Relaxed surfaces of MoCrB2 (I41md)

Miller indices refer to the conventional cell with roughly a = 3.0 Å, c = 16.4 Å. A slab's termination, or an adsorbate's site, needn't be the most stable one. Unless it was free, the lattice is the bulk crystal's, which may come from another functional.

A (112) slab (24 B, 12 Cr and 12 Mo atoms, net moment 0.5 μB), relaxed in r2SCAN with the first 16 atoms held:
48
Lattice="4.2942 0 0 0 8.4451 0 0 0 25.742" pbc="T T F"
B 4.293 0.606 11.443
B 1.075 4.828 11.443
Cr 2.147 0.012 11.598
Cr 3.221 4.234 11.598
Mo 1.074 2.56 12.037
Mo 4.293 6.782 12.037
B 3.22 1.856 12.222
B 2.148 6.078 12.222
B 2.146 1.152 13.52
B 3.222 5.375 13.52
Cr 0 0.558 13.675
Cr 1.074 4.78 13.675
Mo 3.222 3.106 14.113
Mo 2.146 7.329 14.113
B 1.073 2.402 14.299
B 0.001 6.625 14.299
B 1.076 3.705 7.375
B 4.292 7.927 7.375
Cr 3.239 3.138 7.62
Cr 2.129 7.36 7.62
B 3.22 0.773 7.823
B 2.148 4.995 7.823
Mo 1.061 1.465 7.931
Mo 0.013 5.687 7.931
B 2.153 0.087 9.384
B 3.214 4.31 9.384
Cr 1.098 3.674 9.592
Cr 4.27 7.897 9.592
Mo 3.226 2.012 9.951
Mo 2.142 6.235 9.951
B 1.071 1.306 10.137
B 0.003 5.529 10.137
B 4.275 1.701 15.597
B 1.093 5.924 15.597
Cr 2.125 1.098 15.818
Cr 3.243 5.321 15.818
Mo 1.082 3.66 16.152
Mo 4.286 7.883 16.152
B 3.205 2.947 16.384
B 2.163 7.17 16.384
Cr 4.288 1.67 17.779
Cr 1.079 5.893 17.779
B 2.127 2.321 17.909
B 3.24 6.543 17.909
Mo 2.122 0.03 18.132
Mo 3.246 4.253 18.132
B 1.087 3.65 18.416
B 4.281 7.872 18.416

A (105) slab (40 B, 20 Cr and 20 Mo atoms, net moment 0.3 μB), relaxed in r2SCAN with the first 30 atoms held:
80
Lattice="6.0731 0 0 -1.5192 11.1509 0 0 0 25.7006" pbc="T T F"
Cr 1.518 9.792 11.043
Cr 4.555 9.792 11.043
Mo 1.517 0.943 11.109
Mo 4.553 0.943 11.109
B 1.52 3.25 11.181
B 4.557 3.25 11.181
B 0 8.307 11.738
B 3.036 8.307 11.738
B -0.001 6.535 12.16
B 3.035 6.535 12.16
B 0 0.443 12.716
B 3.036 0.443 12.716
Cr 0 2.666 12.711
Cr 3.037 2.666 12.711
Mo 1.518 4.969 12.776
Mo 4.554 4.969 12.776
Cr 1.518 7.724 13.267
Cr 4.555 7.724 13.267
Mo -0.002 10.027 13.333
Mo 3.034 10.027 13.333
B 1.521 1.183 13.405
B 4.557 1.183 13.405
B 0 6.24 13.962
B 3.036 6.24 13.962
B -0.001 4.467 14.384
B 3.035 4.467 14.384
Cr 0.001 0.598 14.935
Cr 3.037 0.598 14.935
B 1.517 9.527 14.94
B 4.554 9.527 14.94
B 4.555 1.272 7.652
B 3.035 10.763 7.787
B -0.005 10.719 7.894
B -0.001 4.634 8.336
B 3.035 4.633 8.338
Cr 0.001 6.803 8.334
Cr 3.034 6.801 8.339
Mo 1.502 9.158 8.355
Mo 4.565 9.157 8.352
B 1.517 5.288 8.717
B 4.555 5.286 8.711
Cr 0.013 0.675 8.906
Cr 3.016 0.675 8.895
Mo 1.518 3.034 8.899
Mo 4.559 3.017 8.86
B 3.037 10.348 9.537
B -0.002 10.345 9.594
B -0.002 8.583 9.94
B 3.035 8.598 9.93
B -0.001 2.529 10.472
B 3.039 2.527 10.469
Cr 0.015 4.734 10.538
Cr 3.024 4.731 10.536
Mo 1.516 7.024 10.556
Mo 4.55 7.02 10.552
Mo 1.5 2.902 14.983
Mo 4.572 2.903 14.986
Cr 1.502 5.676 15.492
Cr 4.566 5.678 15.494
Mo -0.001 7.937 15.552
Mo 3.034 7.937 15.551
B -0.003 10.27 15.625
B 3.037 10.271 15.624
B 3.036 4.221 16.141
B 0.003 4.176 16.204
B 3.035 2.371 16.489
B 0.001 2.383 16.688
Cr 1.515 9.73 17.089
Cr 4.553 9.737 17.095
Mo 1.544 0.881 17.184
Mo 4.53 0.881 17.187
Cr 1.594 3.678 17.616
Cr 4.484 3.678 17.625
Mo -0.005 6.033 17.629
Mo 3.025 6.035 17.626
B 1.513 7.661 17.717
B 4.55 7.661 17.704
B -0.006 8.319 17.826
B 3.032 8.321 17.825
B 3.032 2.137 18.209

A (001) slab (16 B, 8 Cr and 8 Mo atoms), relaxed in r2SCAN with the first 12 atoms held:
32
Lattice="4.2942 0 0 0 4.2945 0 0 0 29.184" pbc="T T F"
B 2.148 2.145 12.102
B 0.001 4.293 12.102
B 1.075 1.074 13.113
B 3.222 3.222 13.113
Cr 3.221 1.073 13.727
Cr 1.074 3.221 13.727
Mo 1.074 1.071 15.457
Mo 3.222 3.218 15.457
B 3.22 1.072 16.185
B 1.073 3.219 16.185
B 4.293 0 17.196
B 2.146 2.148 17.196
Mo 3.22 1.073 7.382
Mo 1.073 3.22 7.382
B 1.072 1.074 8.004
B 3.219 3.222 8.004
B 2.143 0.002 9.01
B 4.29 2.149 9.01
Cr 4.292 0.002 9.673
Cr 2.145 2.149 9.673
Mo 4.294 2.144 11.369
Mo 2.147 4.292 11.369
Cr 0 2.145 17.811
Cr 2.147 4.292 17.811
Mo 2.148 2.141 19.532
Mo 0.001 4.288 19.532
B 0.001 2.142 20.269
B 2.148 4.289 20.269
B 3.219 1.071 21.289
B 1.072 3.218 21.289
Cr 1.072 1.07 21.869
Cr 3.219 3.218 21.869

A (105) slab (40 B, 20 Cr and 20 Mo atoms), relaxed in r2SCAN with the first 32 atoms held:
80
Lattice="6.0731 0 0 -1.5192 11.1509 0 0 0 25.2786" pbc="T T F"
Cr 1.518 7.724 10.621
Cr 4.555 7.724 10.621
Mo -0.002 10.027 10.687
Mo 3.034 10.027 10.687
B 1.521 1.183 10.759
B 4.557 1.183 10.759
B 0 6.24 11.316
B 3.036 6.24 11.316
B -0.001 4.467 11.738
B 3.035 4.467 11.738
Cr 0.001 0.598 12.289
Cr 3.037 0.598 12.289
B 1.517 9.527 12.294
B 4.554 9.527 12.294
Mo 1.518 2.901 12.354
Mo 4.554 2.901 12.354
Cr 1.519 5.657 12.845
Cr 4.555 5.657 12.845
Mo -0.002 7.959 12.911
Mo 3.035 7.959 12.911
B 0.002 10.266 12.983
B 3.038 10.266 12.983
B 0 4.172 13.54
B 3.037 4.172 13.54
B -0.001 2.4 13.962
B 3.036 2.4 13.962
B 1.518 7.459 14.518
B 4.554 7.459 14.518
Cr 1.518 9.682 14.513
Cr 4.555 9.682 14.513
Mo 1.518 0.834 14.578
Mo 4.555 0.834 14.578
B 0.002 8.691 7.456
B 3.039 8.691 7.456
B -0.003 2.568 7.899
B 3.034 2.568 7.899
Cr -0.004 4.751 7.908
Cr 3.033 4.751 7.908
Mo 1.521 7.135 7.921
Mo 4.558 7.135 7.921
B 1.515 3.228 8.271
B 4.552 3.228 8.271
Mo 1.517 0.984 8.483
Mo 4.554 0.984 8.483
Cr 1.513 9.792 8.458
Cr 4.549 9.792 8.458
B 0 8.304 9.16
B 3.036 8.304 9.16
B 0.001 6.53 9.505
B 3.037 6.53 9.505
B 0 0.46 10.06
B 3.037 0.46 10.06
Cr 0.002 2.67 10.105
Cr 3.039 2.67 10.105
Mo 1.517 4.957 10.131
Mo 4.554 4.957 10.131
Cr 1.517 3.612 15.089
Cr 4.554 3.612 15.089
Mo -0.001 5.866 15.131
Mo 3.035 5.866 15.131
B -0.002 8.198 15.217
B 3.034 8.198 15.217
B 0.001 2.14 15.751
B 3.038 2.14 15.751
B -0.001 0.32 16.102
B 3.035 0.32 16.102
Cr 1.512 7.642 16.686
Cr 4.549 7.642 16.686
Mo 0.005 9.984 16.834
Mo 3.041 9.984 16.834
Cr 1.517 1.57 17.239
Cr 4.553 1.57 17.239
Mo -0.009 3.945 17.225
Mo 3.027 3.945 17.225
B 1.511 5.566 17.273
B 4.547 5.566 17.273
B -0.007 6.225 17.405
B 3.03 6.225 17.405
B 0 0.102 17.809
B 3.037 0.102 17.809

A (110) slab (24 B, 12 Cr and 12 Mo atoms, net moment 0.9 μB), relaxed in r2SCAN:
48
Lattice="4.2945 0 0 2.1467 8.1674 0 0 0 26.3902" pbc="T T F"
B 3.21 7.572 7.307
B 5.372 4.609 7.357
Mo 5.336 6.875 7.413
Cr 3.23 5.241 7.452
B 2.153 3.485 8.138
B 4.296 0.528 8.184
Cr 2.132 1.116 8.435
Mo 4.303 2.871 8.392
B 5.384 7.684 9.441
B 3.205 4.567 9.462
Cr 5.381 5.249 9.481
Mo 3.216 6.931 9.485
B 2.159 0.51 10.524
Cr 4.305 1.127 10.512
Mo 2.14 2.857 10.496
B 4.298 3.577 10.494
B 5.363 4.587 11.595
Cr 3.223 5.209 11.581
Mo 5.367 6.932 11.592
B 3.222 7.677 11.603
B 2.15 3.581 12.648
B 4.293 0.512 12.657
Cr 2.145 1.127 12.668
Mo 4.294 2.851 12.65
B 3.22 4.595 13.733
Cr 5.366 5.211 13.722
Mo 3.22 6.934 13.74
B 5.37 7.665 13.743
B 2.143 0.503 14.796
Cr 4.297 1.125 14.809
Mo 2.146 2.849 14.798
B 4.296 3.593 14.788
B 5.38 4.594 15.866
Cr 3.231 5.211 15.879
Mo 5.361 6.94 15.894
B 3.224 7.661 15.896
B 4.279 0.483 16.928
Cr 2.16 1.165 16.91
Mo 4.29 2.847 16.905
B 2.164 3.6 16.949
Cr 5.353 5.199 17.955
Mo 3.229 6.955 17.998
B 3.222 4.612 18.206
B 5.374 7.569 18.252
Cr 4.303 1.157 18.938
B 2.151 0.525 19.033
Mo 2.115 2.791 18.977
B 4.284 3.489 19.083

A (114) slab (24 B, 12 Cr and 12 Mo atoms, net moment 1.4 μB), relaxed in r2SCAN with the first 18 atoms held:
48
Lattice="4.2945 0 0 2.1467 9.2275 0 0 0 25.5141" pbc="T T F"
B 2.146 1.167 10.622
B 4.296 6.676 11.091
Mo 5.366 4.636 11.234
Cr 2.147 7.219 11.378
B 3.219 5.281 11.572
B 3.222 1.561 12.044
Mo 4.292 8.751 12.183
Cr 1.074 2.106 12.328
B 4.293 0.167 12.523
B 2.148 5.677 12.991
Mo 3.219 3.637 13.134
Cr 4.295 6.22 13.278
B 1.072 4.282 13.472
B 1.075 0.562 13.944
Mo 2.145 7.752 14.083
Cr 3.221 1.106 14.229
B 4.293 8.396 14.423
B 4.296 4.678 14.892
B 4.29 8.713 7.397
Mo 5.327 6.741 7.521
B 3.218 7.39 7.725
Cr 6.4 9.218 7.766
B 3.236 3.559 8.298
Mo 2.167 1.541 8.429
B 4.316 2.228 8.481
Cr 1.114 4.079 8.681
B 2.156 7.657 9.221
Mo 3.237 5.627 9.27
Cr 4.269 8.231 9.561
B 5.372 6.281 9.656
B 1.068 2.542 10.156
Mo 4.291 0.54 10.281
Cr 3.242 3.101 10.485
Mo 1.079 2.637 15.008
Cr 2.139 5.213 15.209
B 3.208 3.268 15.38
B 5.377 8.79 15.834
Mo 4.296 6.733 15.926
Cr 1.097 0.081 16.252
B 2.158 7.375 16.312
Mo 3.256 1.641 16.843
B 2.148 3.568 16.963
Cr 4.307 4.23 17.021
B 1.084 2.186 17.226
Mo 2.096 5.724 17.755
B 3.199 7.634 17.765
Cr 5.305 8.31 17.955
B 4.257 6.265 18.147

A (116) slab (32 B, 16 Cr and 16 Mo atoms), relaxed in r2SCAN with the first 26 atoms held:
64
Lattice="4.2942 0 0 0 10.4024 0 0 0 26.9971" pbc="T T F"
B 1.075 1.054 10.898
B 2.146 6.255 10.898
B 2.148 2.511 11.113
B 1.073 7.712 11.113
Cr 3.221 0.571 11.278
Cr 0 5.772 11.278
Mo 2.146 4.412 12.348
Mo 1.074 9.613 12.348
B 3.222 2.384 12.584
B 4.293 7.585 12.584
B 0.001 3.841 12.799
B 3.22 9.042 12.799
Cr 1.074 1.901 12.963
Cr 2.147 7.102 12.963
Mo 3.222 0.54 14.034
Mo 4.293 5.742 14.034
B 1.075 3.713 14.27
B 2.146 8.915 14.27
B 2.148 5.17 14.485
B 1.073 10.372 14.485
Cr 3.221 3.231 14.649
Cr 0 8.432 14.649
Mo 1.074 1.87 15.72
Mo 2.146 7.071 15.72
B 3.222 5.043 15.956
B 4.293 10.244 15.956
Mo 0.05 0.354 7.401
Mo 3.171 5.555 7.401
B 2.124 3.608 7.59
B 1.097 8.809 7.591
B 1.051 4.95 7.713
B 2.169 10.151 7.713
Cr 4.219 3.155 8.069
Cr 3.297 8.357 8.069
Mo 2.128 1.754 8.921
Mo 1.093 6.955 8.921
B 0.002 4.949 9.238
B 3.219 10.15 9.238
B 4.29 1.179 9.42
B 3.225 6.381 9.42
Cr 2.117 4.447 9.665
Cr 1.104 9.648 9.665
Mo 0.001 3.088 10.67
Mo 3.219 8.289 10.67
B 3.231 1.288 16.186
B 4.284 6.489 16.186
Cr 1.076 4.564 16.35
Cr 2.145 9.765 16.35
Mo 3.226 3.209 17.356
Mo 4.289 8.41 17.356
B 2.139 1.171 17.626
B 1.082 6.372 17.626
B 1.065 2.642 17.844
B 2.156 7.843 17.844
Cr 4.275 0.723 18.119
Cr 3.24 5.924 18.119
Mo 1.149 4.519 18.995
Mo 2.071 9.72 18.995
B 0.033 2.633 19.329
B 3.188 7.834 19.329
B 3.28 4.035 19.47
B 4.235 9.236 19.47
Cr 2.231 2.005 19.613
Cr 0.989 7.206 19.613

A (118) slab (32 B, 16 Cr and 16 Mo atoms, net moment 1.2 μB), relaxed in r2SCAN with the first 24 atoms held:
64
Lattice="4.2945 0 0 2.1467 11.8519 0 0 0 26.6418" pbc="T T F"
Cr 2.147 1.731 11.214
B 4.293 4.981 11.516
B 3.222 6.454 11.51
Mo 5.366 9.627 11.729
Cr 5.368 6.879 11.954
B 4.295 11.605 12.247
B 3.219 10.129 12.255
Mo 4.292 2.924 12.468
Cr 4.295 0.175 12.693
B 2.145 3.425 12.996
B 1.074 4.899 12.989
Mo 3.218 8.071 13.208
Cr 3.221 5.323 13.433
B 5.366 8.574 13.735
B 2.148 10.049 13.727
Mo 2.145 1.368 13.947
Cr 4.294 10.471 14.173
B 4.293 1.869 14.476
B 3.222 3.343 14.469
Mo 5.366 6.515 14.688
Cr 1.073 3.767 14.913
B 3.219 7.018 15.215
B 4.295 8.493 15.207
Mo 2.144 11.664 15.427
Mo 1.008 2.535 7.429
B 3.185 3.06 7.796
B 4.273 4.402 7.874
Mo 2.187 7.638 8.143
Cr 2.08 4.815 8.383
B 4.311 8.197 8.538
B 3.233 9.529 8.608
Mo 3.231 0.952 8.801
Cr 5.427 9.945 9.126
B 1.074 1.392 9.279
B 2.152 2.846 9.319
Mo 4.274 6.06 9.454
Cr 4.278 3.293 9.796
B 2.143 6.544 10.033
B 5.367 7.993 10.049
Mo 3.229 11.162 10.2
Cr 3.248 8.417 10.543
B 4.297 1.296 10.741
B 5.368 11.685 10.763
Mo 2.147 4.478 11.005
Cr 2.145 8.919 15.658
B 2.152 0.321 15.95
B 1.082 1.792 15.953
Mo 3.225 4.964 16.116
Cr 3.237 2.201 16.464
B 1.067 5.438 16.672
B 2.135 6.946 16.67
Mo 4.267 10.11 16.855
Cr 4.272 7.308 17.233
B 3.205 0.229 17.396
B 2.123 10.6 17.406
Mo 1.139 3.43 17.575
Cr 1.055 0.644 17.866
B 3.276 3.862 18.101
B 4.327 5.259 18.152
Mo 2.044 8.587 18.303
Cr 2.228 5.825 18.521
B 4.21 8.987 18.833
B 3.168 10.407 18.906
Cr 5.272 10.937 19.271

A (103) slab (32 B, 16 Cr and 16 Mo atoms), relaxed in r2SCAN with the first 24 atoms held:
64
Lattice="6.0731 0 0 1.5176 9.3519 0 0 0 25.0097" pbc="T T F"
B 1.519 1.047 10.792
B 4.555 1.047 10.792
B 3.036 4.472 10.96
B 6.073 4.472 10.96
B 1.52 5.354 11.453
B 4.557 5.354 11.453
B 3.035 8.778 11.624
B 6.072 8.778 11.624
Mo 1.517 3.096 11.932
Mo 4.553 3.096 11.932
Cr 3.037 0.844 12.416
Cr 6.074 0.844 12.416
Mo 1.518 7.403 12.594
Mo 4.554 7.403 12.594
Cr 3.037 5.151 13.079
Cr 6.074 5.151 13.079
B 3.036 8.92 13.444
B 6.073 8.92 13.444
B 3.036 2.993 13.612
B 6.073 2.993 13.612
B 1.521 3.875 14.105
B 4.557 3.875 14.105
B 3.035 7.298 14.276
B 6.072 7.298 14.276
Mo 3.037 1.117 7.441
Mo 6.074 1.117 7.441
Cr 3.036 8.202 7.854
Cr 6.072 8.202 7.854
B 1.522 2.511 8.278
B 4.558 2.511 8.278
B 3.035 6.04 8.36
B 6.072 6.04 8.36
B 1.517 6.763 8.573
B 4.554 6.763 8.573
B 1.519 0.913 9.004
B 4.555 0.913 9.004
Mo 1.521 4.574 9.25
Mo 4.557 4.574 9.25
Cr 3.037 2.32 9.878
Cr 6.074 2.32 9.878
Mo 1.517 8.875 9.955
Mo 4.553 8.875 9.955
Cr 3.034 6.648 10.476
Cr 6.07 6.648 10.476
Mo 1.52 1.609 14.588
Mo 4.556 1.609 14.588
Cr 1.514 8.737 15.072
Cr 4.55 8.737 15.072
Mo 1.52 5.927 15.242
Mo 4.557 5.927 15.242
Cr 3.038 3.712 15.726
Cr 6.075 3.712 15.726
B 3.033 7.477 16.054
B 6.069 7.477 16.054
B 3.04 1.786 16.736
B 6.076 1.786 16.736
B 1.521 2.446 16.717
B 4.558 2.446 16.717
B 3.037 5.866 16.854
B 6.073 5.866 16.854
Mo 1.522 0.208 17.091
Mo 4.559 0.208 17.091
Cr 1.522 7.243 17.617
Cr 4.558 7.243 17.617

A (101) slab (32 B, 16 Cr and 16 Mo atoms), relaxed in r2SCAN with the first 24 atoms held:
64
Lattice="6.0731 0 0 -1.5188 8.3074 0 0 0 26.0738" pbc="T T F"
Mo 0 1.69 10.888
Mo 3.036 1.69 10.888
B 1.519 3.399 11.21
B 4.555 3.399 11.21
Mo 1.517 5.705 11.636
Mo 4.553 5.705 11.636
Cr 0 8.018 12.067
Cr 3.037 8.018 12.067
B 1.518 2.128 12.515
B 4.554 2.128 12.515
Cr 0.001 3.726 12.813
Cr 3.037 3.726 12.813
B 0 6.143 13.261
B 3.036 6.143 13.261
B 1.521 7.137 13.447
B 4.557 7.137 13.447
Mo 0 1.135 13.874
Mo 3.037 1.135 13.874
B 1.519 2.844 14.195
B 4.555 2.844 14.195
Mo 1.517 5.15 14.621
Mo 4.554 5.15 14.621
Cr 0.001 7.463 15.052
Cr 3.037 7.463 15.052
B 0.002 7.543 7.419
B 3.039 7.543 7.419
B -1.517 8.293 7.557
B 1.52 8.293 7.557
Mo -0.006 2.277 7.988
Mo 3.031 2.277 7.988
B 1.518 3.928 8.305
B 4.555 3.928 8.305
Mo 1.519 6.287 8.57
Mo 4.556 6.287 8.57
Cr 1.525 0.314 9.177
Cr 4.561 0.314 9.177
B 1.515 2.671 9.529
B 4.552 2.671 9.529
Cr 0.001 4.288 9.865
Cr 3.038 4.288 9.865
B 0.001 6.668 10.223
B 3.038 6.668 10.223
B 1.52 7.659 10.443
B 4.557 7.659 10.443
B 1.52 1.581 15.488
B 4.556 1.581 15.488
Cr -0.001 3.201 15.82
Cr 3.036 3.201 15.82
B 0.003 5.567 16.301
B 3.04 5.567 16.301
B 1.524 6.578 16.471
B 4.561 6.578 16.471
Mo 0.005 0.588 16.842
Mo 3.041 0.588 16.842
B 1.519 2.29 17.136
B 4.555 2.29 17.136
Mo 1.523 4.55 17.598
Mo 4.56 4.55 17.598
Cr 0.007 6.947 18.083
Cr 3.044 6.947 18.083
B 1.518 1.03 18.409
B 4.554 1.03 18.409
Cr 0.006 2.552 18.694
Cr 3.042 2.552 18.694

A (1 1 10) slab (32 B, 16 Cr and 16 Mo atoms, net moment 0.5 μB), relaxed in r2SCAN with the first 28 atoms held:
64
Lattice="4.2942 0 0 0 13.4902 0 0 0 26.2039" pbc="T T F"
Cr 2.147 6.16 11.114
Cr 3.221 12.905 11.114
Mo 2.146 3.401 11.19
Mo 3.222 10.146 11.19
B 0.001 2.961 11.77
B 1.073 9.706 11.77
B 3.222 1.496 11.926
B 2.146 8.242 11.926
Cr 1.074 1.124 12.414
Cr 0 7.869 12.414
Mo 4.293 5.11 12.49
Mo 1.074 11.855 12.49
B 2.148 4.67 13.07
B 3.22 11.415 13.07
B 1.075 3.205 13.226
B 4.293 9.951 13.226
Cr 3.221 2.833 13.714
Cr 2.147 9.578 13.714
Mo 3.222 0.074 13.79
Mo 2.146 6.819 13.79
B 0.001 6.379 14.37
B 1.073 13.124 14.37
B 3.222 4.914 14.526
B 2.146 11.66 14.526
Cr 1.074 4.542 15.014
Cr 0 11.287 15.014
Mo 1.074 1.783 15.09
Mo 4.293 8.528 15.09
Mo 0.067 11.693 7.431
B 2.183 11.22 7.88
B 1.101 9.89 8.1
Mo 3.179 6.671 8.696
Cr 3.298 9.551 8.654
Mo 2.135 13.371 8.67
B 1.057 6.15 9.135
B 0.004 13.054 9.124
B 2.136 4.819 9.363
B 3.234 11.599 9.352
Mo 1.092 8.413 9.837
Mo 0.009 1.682 9.925
Cr 4.231 4.498 9.941
Cr 1.104 11.194 9.898
B 2.159 1.25 10.468
B 3.23 7.985 10.455
B 0.017 6.543 10.627
B 1.07 13.295 10.614
B 3.227 1.315 15.682
B 2.157 8.107 15.665
B 1.088 6.617 15.81
B 0.014 13.358 15.824
Mo 3.238 3.48 16.335
Mo 2.081 10.211 16.333
Cr 2.16 12.958 16.282
Cr 3.246 6.31 16.393
B 1.098 3.07 16.939
B 4.24 9.841 16.914
B 2.162 1.55 17.109
B 3.185 8.459 17.123
Cr 0.998 7.911 17.547
Cr 0.018 1.27 17.62
Mo 1.158 5.168 17.6
B 3.299 4.823 18.171
B 0.049 3.434 18.401
Cr 2.233 2.909 18.831

A (1 1 12) slab (40 B, 20 Cr and 20 Mo atoms, net moment 1.8 μB), relaxed in r2SCAN with the first 36 atoms held:
80
Lattice="4.2945 0 0 2.1467 15.2535 0 0 0 28.0642" pbc="T T F"
Cr 2.147 6.785 11.577
B 5.369 13.175 11.634
B 1.072 3.195 11.929
Mo 2.145 9.526 11.889
B 2.148 4.644 12.207
Cr 3.221 13.505 12.152
Mo 1.072 0.991 12.464
B 4.293 9.914 12.504
Cr 4.295 4.971 12.727
B 3.222 11.361 12.784
Mo 4.292 7.712 13.038
B 3.219 1.382 13.078
Cr 5.368 11.692 13.301
B 4.296 2.831 13.357
Mo 5.366 14.431 13.614
B 2.145 8.101 13.654
Cr 2.147 3.158 13.876
B 5.369 9.548 13.933
Mo 2.145 5.899 14.188
B 3.219 14.822 14.228
B 2.148 1.017 14.507
Cr 3.221 9.878 14.451
B 4.293 6.288 14.804
Mo 3.218 12.618 14.764
Cr 4.295 1.345 15.026
B 3.222 7.735 15.083
Mo 4.292 4.086 15.338
B 5.366 13.009 15.378
Cr 5.368 8.065 15.601
B 2.148 14.457 15.656
Mo 5.366 10.804 15.913
B 2.145 4.474 15.953
B 1.074 5.921 16.233
Cr 4.294 14.785 16.176
Mo 2.145 2.272 16.487
B 3.219 11.195 16.527
Mo 4.369 1.595 7.446
B 2.19 2.041 7.922
B 1.104 3.338 8.255
Mo 4.284 15.085 8.517
Cr 3.303 3.625 8.845
B 4.299 0.102 9.035
Mo 3.172 6.477 9.123
B 3.233 1.53 9.369
B 1.05 6.967 9.6
Mo 2.148 13.206 9.667
Cr 1.106 1.88 9.935
B 2.134 8.265 9.947
Mo 1.093 4.657 10.111
B 4.304 13.534 10.166
Cr 4.231 8.546 10.547
B 3.228 14.974 10.468
B 3.233 5.021 10.764
Mo 4.298 11.346 10.789
Cr 3.231 0.08 11.03
B 4.312 6.447 11.055
Mo 3.217 2.806 11.327
B 2.148 11.733 11.362
Cr 3.232 6.247 16.754
B 4.302 12.653 16.801
Mo 3.225 8.996 17.039
B 4.302 2.648 17.086
Cr 2.158 12.989 17.295
B 3.237 4.114 17.37
Mo 4.221 0.495 17.585
B 5.385 9.392 17.681
Cr 1.098 4.363 17.978
B 2.16 10.849 17.972
B 2.098 0.8 18.181
Mo 1.102 7.184 18.158
Cr 4.307 11.155 18.439
B 1.035 2.175 18.509
B 3.252 7.542 18.782
Cr 3.153 2.667 18.981
B 4.314 9.032 19.075
Mo 3.306 5.4 19.276
Cr 2.167 9.273 19.627
B 1.153 5.695 19.876
B 2.204 7.056 20.222
Cr 4.387 7.55 20.689
